Relaxed point defects in K2CdGeSe4 (I-42m)

Each is one defect in a periodic cell, named by the atoms that it adds and removes. Nearby atoms may have rearranged, and its site needn't be the most stable one. Unless it was free, the lattice is the bulk crystal's, which may come from another functional.

Cd in place of one Se atom (Cd7Ge6K12Se23, charge +3, atomic moments summing to 0.6 μB), relaxed in r2SCAN+rVV10:
48
Lattice="7.9508 -7.9508 0 3.9754 -3.9754 10.2009 -3.9754 -11.9263 3.4003" pbc="T T T"
Se 6.576 -9.329 1.928
Se 1.087 -6.836 2.097
Se -1.795 -9.484 2.557
K 3.974 -15.161 3.417
K 0.125 -12.062 3.402
Cd 4.049 -11.699 3.501
K 3.893 -7.935 3.471
K 0.059 -3.976 3.468
Ge -0.217 -8.075 3.67
Cd 4.08 -18.406 4.07
Se 1.615 -17.191 4.779
Se -1.13 -14.734 4.85
Se 1.254 -9.385 4.974
Se 6.643 -14.546 5.148
Se 2.72 -5.234 5.288
Se 2.685 -13.1 5.391
Se 5.392 -10.466 5.426
Ge 3.925 -19.772 6.668
Cd 0.201 -15.882 6.816
K 8.044 -11.903 6.821
K 3.863 -7.956 6.825
K 4.036 -15.809 6.865
K 0.107 -11.879 6.865
Ge 4.049 -11.835 6.852
Cd -0.01 -8.105 6.911
Se 5.375 -21.053 8.024
Se 2.629 -18.509 8.182
Se 5.384 -13.223 8.263
Se 2.707 -10.605 8.408
Se 6.804 -9.311 8.628
Se 1.438 -14.496 8.748
Se 9.2 -14.542 8.733
Se 6.65 -17.224 8.886
Cd 3.285 -5.126 9.623
Cd 4.03 -19.862 10.044
Ge 0.161 -15.92 10.139
K 4.014 -15.819 10.247
Cd 4.183 -11.901 10.159
Ge 7.927 -15.827 10.331
K 0.132 -11.921 10.319
K 7.866 -11.871 10.285
K 4.212 -8.282 10.264
Se 1.452 -17.346 11.554
Se 6.759 -22.639 11.748
Se 9.378 -17.014 11.745
Se 6.597 -14.497 11.777
Se 5.368 -18.514 11.934
Ge 4.165 -19.882 13.446

Cd in place of one Se atom (Cd7Ge6K12Se23, charge +1, atomic moments summing to 0.6 μB), relaxed in r2SCAN+rVV10:
48
Lattice="7.9508 -7.9508 0 3.9754 -3.9754 10.2009 -3.9754 -11.9263 3.4003" pbc="T T T"
Se 1.267 -6.661 1.993
Se 6.554 -9.322 2.062
K 3.912 -15.574 3.348
K 0.277 -12.017 3.345
K 7.999 -11.903 3.467
Cd 4.1 -11.839 3.473
Ge -0.039 -7.972 3.483
K 3.973 -7.897 3.467
Cd -2.756 -10.702 4.389
Se 1.398 -17.191 4.81
Se -1.26 -14.546 4.866
Se 1.291 -9.316 4.918
Se 6.61 -14.622 4.987
Se 2.653 -5.263 5.306
Se 2.695 -13.198 5.362
Se 5.35 -10.537 5.424
Cd 7.946 -7.997 6.728
Ge 4.025 -19.732 6.752
Cd 0.071 -15.904 6.78
K 3.971 -15.909 6.816
K 0.035 -11.915 6.807
K 7.989 -11.902 6.845
K 3.966 -7.927 6.837
Ge 4.007 -11.889 6.864
Cd 0.043 -7.977 6.865
Se 5.357 -21.149 8.211
Se 2.621 -18.51 8.322
Se 5.309 -13.258 8.307
Se 2.668 -10.61 8.367
Se 1.359 -14.526 8.71
Se 6.647 -9.266 8.713
Se 6.65 -17.186 8.786
Se 9.299 -14.529 8.779
Cd 11.247 -12.664 9.881
K 7.939 -19.883 10.198
Ge 0.032 -15.862 10.16
K 3.963 -15.895 10.203
Ge 7.962 -15.864 10.279
Cd 3.964 -12.004 10.263
K 7.797 -11.872 10.272
K 4.053 -8.12 10.262
Se 1.329 -17.22 11.641
Se 6.675 -22.525 11.71
Se 9.306 -17.189 11.702
Se 6.653 -14.557 11.761
Se 5.304 -18.544 12.014
Se 2.566 -13.305 12.265
Ge 4.017 -19.842 13.547

Cd in place of one K atom (Cd7Ge6K11Se24, charge +1), relaxed in r2SCAN+rVV10:
48
Lattice="7.9508 -7.9508 0 3.9754 -3.9754 10.2009 -3.9754 -11.9263 3.4003" pbc="T T T"
Se 5.366 -5.382 1.461
Se 1.207 -6.641 1.949
Se 6.556 -9.298 1.969
Cd 3.651 -16.868 3.218
K 0.051 -11.942 3.326
Cd 3.993 -12.066 3.445
K 7.911 -11.908 3.41
K 3.927 -7.975 3.438
Ge 7.909 -7.911 3.368
Ge -0.167 -7.846 3.492
Se -1.245 -14.626 4.824
Se 1.201 -9.223 4.843
Se 6.542 -14.479 4.991
Se 5.186 -18.528 5.15
Se 5.241 -10.573 5.342
Se 2.686 -5.264 5.276
Se 2.555 -13.205 5.389
K 4.009 -15.835 6.694
K -0.041 -11.736 6.735
Cd 0.075 -15.815 6.8
Cd 7.958 -15.828 6.846
Ge 3.893 -11.864 6.827
K 7.891 -11.932 6.794
K 3.95 -7.933 6.798
Se 5.364 -21.163 8.135
Se 2.726 -18.535 8.346
Se 5.198 -13.178 8.332
Se 10.587 -10.764 8.27
Se 2.595 -10.527 8.32
Se 6.701 -9.236 8.647
Se 6.602 -17.17 8.731
Se 1.364 -14.509 8.732
Se 9.273 -14.505 8.77
Ge 0.092 -15.928 10.141
K 4.019 -15.822 10.117
K 0.019 -11.865 10.122
Cd 4.189 -19.877 10.182
Ge 7.938 -15.864 10.227
K 7.802 -11.955 10.226
K 3.997 -8.037 10.192
Cd 3.974 -4.33 10.17
Cd 3.819 -11.898 10.252
Se 1.436 -17.263 11.589
Se 9.272 -17.208 11.641
Se 6.609 -14.603 11.761
Se 5.686 -18.787 12.277
Se 2.308 -13.093 12.296
Ge 4.053 -19.945 13.581

Ge in place of one Se atom (Cd6Ge7K12Se23, charge -2), relaxed in r2SCAN+rVV10:
48
Lattice="7.9508 -7.9508 0 3.9754 -3.9754 10.2009 -3.9754 -11.9263 3.4003" pbc="T T T"
Ge 3.957 -4.007 0.036
Se 2.664 -2.673 1.526
Se 6.608 -9.277 1.912
Se 1.363 -6.563 1.879
K 0.149 -11.841 3.316
Cd 4.116 -11.825 3.323
K 4.043 -15.789 3.362
K 7.937 -11.888 3.392
Ge 0.023 -7.886 3.36
K 3.985 -7.942 3.392
Ge 7.841 -7.849 3.435
Cd 3.978 -4.024 3.479
Cd -3.356 -12.067 3.668
Se 6.69 -14.497 4.846
Se 1.357 -9.212 4.807
Se 1.361 -17.195 4.892
Se 9.174 -9.311 4.909
Se 6.441 -6.695 5.095
Se 2.672 -13.183 5.228
Se 5.33 -10.55 5.381
Se 2.644 -5.272 5.403
Ge 5.083 -18.145 5.527
K -0.002 -12.144 6.708
Ge 3.968 -11.91 6.771
Cd 7.87 -8.05 6.846
K 3.862 -7.97 6.84
Cd 0.02 -7.922 6.781
K 3.665 -15.722 6.884
K 8.03 -11.895 6.867
Se 6.284 -17.636 7.691
Se 5.319 -13.249 8.213
Se 2.615 -10.665 8.289
Se 9.214 -14.642 8.713
Se 1.303 -14.535 8.814
Se 6.592 -9.346 8.822
K 7.764 -19.766 10.113
K 4.196 -16.065 10.084
Ge 7.722 -16.099 10.153
Cd 4.038 -11.952 10.192
K 8.12 -12.014 10.236
K 3.88 -7.906 10.213
Ge 0.034 -15.911 10.315
Se 1.45 -17.304 11.616
Se 9.335 -17.251 11.708
Se 6.639 -14.472 11.771
Se 6.806 -22.597 11.902
Se 5.269 -18.583 12.14
Se 2.673 -13.214 12.094

Ge in place of one Se atom (Cd6Ge7K12Se23, charge -1, atomic moments summing to 0.5 μB), relaxed in r2SCAN+rVV10:
48
Lattice="7.9508 -7.9508 0 3.9754 -3.9754 10.2009 -3.9754 -11.9263 3.4003" pbc="T T T"
Se 6.638 -9.247 1.926
Se 1.347 -6.579 1.887
K 4.041 -15.795 3.346
Ge -0.002 -15.896 3.432
Cd 4.094 -11.851 3.35
K 7.937 -11.916 3.398
K 0.097 -11.85 3.352
Ge 0.015 -7.912 3.362
K 3.978 -7.946 3.397
Cd -3.865 -11.968 3.473
Cd 3.98 -4.011 3.454
Se 6.659 -14.541 4.849
Se 1.358 -9.225 4.815
Se 1.355 -17.206 4.882
Se -1.3 -14.569 4.928
Se 9.21 -9.36 4.961
Se 6.502 -6.696 5.047
Se 2.681 -13.204 5.244
Se 5.331 -10.552 5.384
Se 2.648 -5.276 5.377
Ge 5.385 -18.401 5.572
K 3.714 -15.797 6.811
K 0.096 -12.161 6.799
Ge 3.976 -11.918 6.778
Cd 0.091 -7.875 6.775
K 3.899 -7.947 6.85
Ge 3.943 -19.84 6.909
K 7.982 -11.941 6.856
Cd 7.9 -8.042 6.867
Se 6.299 -17.552 7.726
Se 5.305 -13.28 8.218
Se 2.647 -10.645 8.297
Se 9.236 -14.607 8.743
Se 1.333 -14.547 8.786
Se 6.595 -9.308 8.828
K 7.821 -19.716 10.113
K 4.166 -16.022 10.107
Ge 7.737 -16.076 10.156
Cd 4.034 -11.97 10.195
K 8.009 -12.001 10.232
K 3.902 -7.93 10.225
Ge 0.018 -15.886 10.257
Se 1.387 -17.21 11.684
Se 9.329 -17.23 11.708
Se 6.709 -22.508 11.779
Se 6.639 -14.498 11.779
Se 5.284 -18.55 12.139
Se 2.658 -13.233 12.095

Ge in place of one K atom (Cd6Ge7K11Se24, charge +3), loosely relaxed in r2SCAN+rVV10:
48
Lattice="7.9508 -7.9508 0 3.9754 -3.9754 10.2009 -3.9754 -11.9263 3.4003" pbc="T T T"
Se 6.417 -9.33 1.994
Se 1.095 -6.758 2.012
Ge 7.774 -7.961 3.336
Ge 4.026 -17.637 3.416
Cd 3.965 -12.073 3.44
K 0.023 -11.946 3.367
K 7.872 -11.895 3.398
K 3.791 -8.03 3.51
Ge -0.279 -7.836 3.634
Se 1.985 -16.977 4.526
Se -1.064 -14.807 4.785
Se 1.098 -9.272 4.876
Se 6.59 -14.361 5.11
Se 5.219 -18.673 5.179
Se 5.248 -10.533 5.295
Se 2.553 -13.182 5.397
Se 2.719 -5.167 5.42
K 4.093 -15.773 6.689
Ge 3.934 -11.844 6.771
K 7.942 -11.78 6.777
K 0.036 -11.727 6.846
K 4.005 -7.928 6.819
Cd 7.974 -15.818 6.867
Cd -0.077 -15.537 7.009
Se 5.314 -21.115 8.073
Se 2.579 -18.476 8.165
Se 5.321 -13.17 8.225
Se 2.656 -10.532 8.325
Se 6.882 -9.262 8.629
Se 6.677 -17.099 8.754
Se 9.31 -14.454 8.764
Se 1.46 -14.412 8.823
Cd 3.42 -5.044 9.853
Cd 4.02 -19.73 10.034
K 4.089 -15.815 10.115
Cd 4.094 -11.832 10.087
Ge 0.271 -15.91 10.19
K 4.162 -8.268 10.215
K 7.908 -19.684 10.268
Ge 7.976 -15.801 10.291
K 7.843 -11.875 10.305
Se 1.509 -17.268 11.665
Se 9.342 -17.123 11.657
Se 6.799 -22.618 11.773
Se 6.62 -14.539 11.773
Se 5.412 -18.374 11.878
Se 2.031 -12.948 12.437
Ge 4.3 -19.802 13.335

Ge in place of one K atom (Cd6Ge7K11Se24, charge +1), relaxed in r2SCAN+rVV10:
48
Lattice="7.9508 -7.9508 0 3.9754 -3.9754 10.2009 -3.9754 -11.9263 3.4003" pbc="T T T"
Se 6.522 -9.299 1.95
Se 1.215 -6.649 1.955
Ge 4.16 -16.963 3.365
Cd 3.989 -12.057 3.42
K 0.094 -11.977 3.382
K 7.91 -11.918 3.416
K 3.895 -7.946 3.418
Ge 7.837 -7.911 3.363
Ge -0.105 -7.936 3.459
Se 1.412 -17.233 4.811
Se -1.257 -14.636 4.875
Se 6.511 -14.58 4.895
Se 1.247 -9.246 4.883
Se 5.246 -18.588 5.137
Se 5.256 -10.56 5.313
Se 2.574 -13.197 5.371
Se 2.646 -5.154 5.378
K 3.978 -15.827 6.646
Cd 0.107 -15.868 6.807
Cd 7.939 -15.801 6.82
Ge 3.928 -11.87 6.8
K -0.003 -11.804 6.825
K 7.918 -11.822 6.82
K 3.919 -7.924 6.784
Se 5.291 -21.105 8.154
Se 2.628 -18.478 8.246
Se 5.266 -13.206 8.261
Se 2.641 -10.553 8.327
Se 6.636 -17.161 8.723
Se 1.371 -14.456 8.727
Se 9.295 -14.472 8.722
Se 6.695 -9.239 8.666
K 4.049 -15.835 10.137
Cd 4.036 -19.773 10.158
Ge 0.122 -15.829 10.184
Ge 7.972 -15.831 10.202
Cd 3.95 -11.917 10.194
K 7.859 -11.909 10.228
K 4.032 -8.057 10.175
Cd 4.002 -4.46 10.174
K 7.942 -19.755 10.298
Se 1.441 -17.257 11.558
Se 9.321 -17.153 11.63
Se 6.646 -14.57 11.733
Se 6.804 -22.501 11.858
Se 5.412 -18.544 12.104
Se 2.518 -13.307 12.209
Ge 4.066 -19.862 13.543

Ge in place of one K atom (Cd6Ge7K11Se24, charge +2, atomic moments summing to 0.6 μB), relaxed in r2SCAN+rVV10:
48
Lattice="7.9508 -7.9508 0 3.9754 -3.9754 10.2009 -3.9754 -11.9263 3.4003" pbc="T T T"
Se 6.451 -9.328 2.014
Se 1.231 -6.653 1.958
Ge 7.812 -7.901 3.32
Ge 3.95 -17.237 3.414
K 0.033 -11.968 3.396
K 7.957 -11.895 3.411
Cd 3.997 -12.073 3.478
K 3.878 -7.96 3.461
Ge -0.089 -7.887 3.508
Se 1.55 -17.177 4.678
Se -1.204 -14.691 4.855
Se 1.249 -9.252 4.898
Se 6.58 -14.502 4.956
Se 5.176 -18.64 5.062
Se 5.262 -10.56 5.345
Se 2.702 -5.14 5.33
Se 2.567 -13.194 5.42
K 4.092 -15.807 6.649
Cd 0.18 -15.781 6.808
Cd 7.988 -15.795 6.834
Ge 3.933 -11.857 6.834
K 7.918 -11.854 6.798
K 0.009 -11.73 6.836
K 3.963 -7.907 6.796
Se 5.309 -21.072 8.09
Se 2.63 -18.436 8.197
Se 5.262 -13.194 8.308
Se 2.657 -10.528 8.357
Se 6.746 -9.232 8.605
Se 1.418 -14.421 8.747
Se 6.704 -17.106 8.754
Se 9.332 -14.441 8.768
Cd 3.513 -4.79 9.936
Cd 4.05 -19.749 10.084
K 4.066 -15.848 10.15
Ge 0.176 -15.842 10.152
Cd 3.89 -11.95 10.234
K 7.751 -11.893 10.248
K 4.105 -8.176 10.2
Ge 8.008 -15.801 10.273
K 7.972 -19.732 10.354
Se 1.436 -17.233 11.599
Se 9.353 -17.13 11.684
Se 6.724 -22.54 11.768
Se 6.647 -14.574 11.794
Se 5.417 -18.483 12.03
Se 2.483 -13.216 12.275
Ge 4.098 -19.819 13.443

Ge in place of one Cd atom (Cd5Ge7K12Se24, charge +2), loosely relaxed in r2SCAN+rVV10:
48
Lattice="7.9508 -7.9508 0 3.9754 -3.9754 10.2009 -3.9754 -11.9263 3.4003" pbc="T T T"
Se 5.295 -5.3 1.397
Se 2.68 -2.685 1.453
Se 6.694 -9.205 1.581
Se 1.292 -6.644 1.977
Ge 7.952 -7.954 3.29
K 3.955 -15.702 3.401
K 0.178 -11.962 3.401
K 7.902 -11.974 3.39
K 3.946 -7.989 3.383
Cd 4.004 -11.945 3.463
Ge -0.031 -7.969 3.455
Se 6.642 -6.643 4.737
Se 1.319 -9.277 4.907
Se 5.226 -18.623 4.976
Se 6.637 -14.602 4.967
Se 2.634 -13.254 5.375
Se 5.317 -10.568 5.36
Se 2.649 -5.289 5.392
Cd 0.033 -15.928 6.787
K 4.023 -15.893 6.772
K 7.911 -11.976 6.828
K 0.027 -11.861 6.777
Ge 3.974 -11.917 6.829
K 3.923 -7.986 6.832
Ge 3.955 -3.958 6.818
Cd 0.069 -7.942 6.869
Se 5.315 -21.214 8.084
Se 5.273 -13.266 8.289
Se 2.657 -10.635 8.341
Se 5.205 -5.208 8.516
Se 10.672 -10.674 8.575
Se 6.635 -9.258 8.608
Se 6.628 -17.211 8.757
Se 1.312 -14.574 8.798
Se 9.305 -14.526 8.797
Cd 4.013 -19.909 10.08
K 4.015 -15.86 10.227
Ge 7.959 -15.876 10.239
K 0.047 -11.883 10.224
K 7.738 -11.9 10.199
K 4.014 -8.135 10.203
Ge 3.974 -3.979 10.168
Cd 3.953 -11.999 10.261
Se 9.288 -17.196 11.696
Se 6.66 -14.579 11.752
Se 5.29 -18.557 12.009
Se 2.599 -13.289 12.206
Ge 3.977 -19.874 13.517

One K vacancy (Cd16Ge16K31Se64, charge -1), relaxed in r2SCAN+rVV10:
127
Lattice="-15.9017 0 0 0 -15.9017 0 -7.9508 -7.9508 13.6012" pbc="T T T"
K -11.911 -15.907 0.02
Cd -7.953 -15.898 0.007
Cd -15.9 -15.825 0.009
Ge -11.922 -11.927 0.01
K -7.949 -11.928 0.008
Ge -3.975 -11.924 0.006
Cd -15.905 -8.035 0.011
Cd -7.952 -7.952 0.008
K -11.912 -7.943 -0.001
K -3.989 -7.943 0.021
K -15.904 -3.98 0.009
Ge -11.917 -3.977 0.009
K -7.952 -3.977 0.009
Ge -3.985 -3.975 0.01
Se -2.669 -13.271 1.46
Se -10.585 -13.249 1.492
Se -13.229 -10.578 1.461
Se -5.311 -10.607 1.491
Se -10.594 -5.302 1.489
Se -2.665 -5.292 1.494
Se -13.24 -2.658 1.49
Se -5.311 -2.648 1.487
Se -14.488 -14.654 1.931
Se -6.622 -14.582 1.934
Se -9.276 -9.273 1.935
Se -1.414 -9.202 1.936
Se -14.597 -6.623 1.925
Se -6.645 -6.617 1.943
Se -9.258 -1.334 1.942
Se -1.305 -1.332 1.924
K -15.898 -11.927 2.911
Ge -15.852 -15.931 3.392
K -11.893 -15.923 3.432
Ge -7.933 -15.909 3.42
K -3.952 -15.9 3.398
Cd -3.955 -11.954 3.389
Cd -11.938 -11.899 3.389
K -7.945 -11.925 3.408
K -11.952 -7.959 3.401
Ge -15.954 -7.92 3.396
Ge -7.969 -7.944 3.421
K -4.014 -7.933 3.436
K -15.899 -3.974 3.408
Cd -11.919 -3.979 3.419
Cd -3.986 -3.969 3.42
K -7.953 -3.975 3.463
Se -17.172 -14.554 4.83
Se -14.635 -9.298 4.835
Se -14.561 -17.249 4.909
Se -6.608 -17.231 4.898
Se -9.26 -14.586 4.898
Se -6.643 -9.264 4.904
Se -17.245 -6.599 4.909
Se -9.296 -6.62 4.896
Se -18.549 -18.545 5.333
Se -13.225 -13.272 5.309
Se -5.3 -13.251 5.329
Se -18.576 -10.577 5.312
Se -10.6 -10.602 5.333
Se -13.256 -5.307 5.333
Se -10.587 -18.578 5.36
Se -5.316 -5.271 5.362
K -15.905 -11.931 6.644
Ge -19.875 -19.85 6.831
K -15.904 -19.879 6.808
K -19.86 -15.885 6.799
Cd -15.898 -15.875 6.789
K -11.907 -15.912 6.821
Cd -7.945 -15.924 6.828
Ge -11.922 -11.945 6.794
K -7.952 -11.929 6.808
Ge -3.981 -11.906 6.792
Cd -15.912 -7.976 6.79
K -11.939 -7.962 6.8
Cd -7.96 -7.925 6.828
K -3.994 -7.934 6.824
Ge -11.93 -3.998 6.828
K -7.952 -19.875 6.973
Se -13.254 -18.55 8.284
Se -5.279 -18.527 8.318
Se -10.601 -13.258 8.289
Se -18.535 -13.221 8.262
Se -13.271 -10.627 8.26
Se -5.303 -10.592 8.286
Se -18.553 -5.298 8.289
Se -10.625 -5.32 8.317
Se -17.211 -17.213 8.718
Se -14.561 -14.572 8.722
Se -6.611 -14.554 8.712
Se -17.245 -9.279 8.725
Se -9.29 -9.3 8.71
Se -14.593 -6.638 8.717
Se -9.222 -17.248 8.783
Se -6.682 -6.605 8.784
Cd -19.89 -19.903 10.233
K -15.899 -19.875 10.208
Cd -11.914 -19.843 10.23
K -19.845 -15.885 10.189
Ge -15.887 -15.893 10.2
K -11.906 -15.904 10.219
Ge -7.903 -15.877 10.226
Cd -19.869 -11.919 10.201
K -15.898 -11.922 10.159
Cd -11.937 -11.927 10.201
K -7.95 -11.926 10.209
Ge -15.918 -7.956 10.2
K -11.961 -7.968 10.187
Ge -8.001 -7.98 10.225
K -19.902 -7.948 10.221
K -7.951 -19.88 10.706
Se -9.362 -22.605 11.689
Se -17.23 -22.528 11.682
Se -22.443 -17.154 11.69
Se -14.575 -17.221 11.683
Se -17.212 -14.564 11.676
Se -9.255 -14.572 11.695
Se -22.548 -9.282 11.695
Se -14.592 -9.283 11.677
Se -13.261 -21.197 12.125
Se -18.536 -18.557 12.129
Se -13.26 -13.251 12.132
Se -21.189 -13.244 12.127
Se -18.543 -10.601 12.133
Se -10.613 -10.608 12.13
Se -21.18 -21.225 12.159
Se -10.621 -18.527 12.155
K -11.938 -7.956 13.599
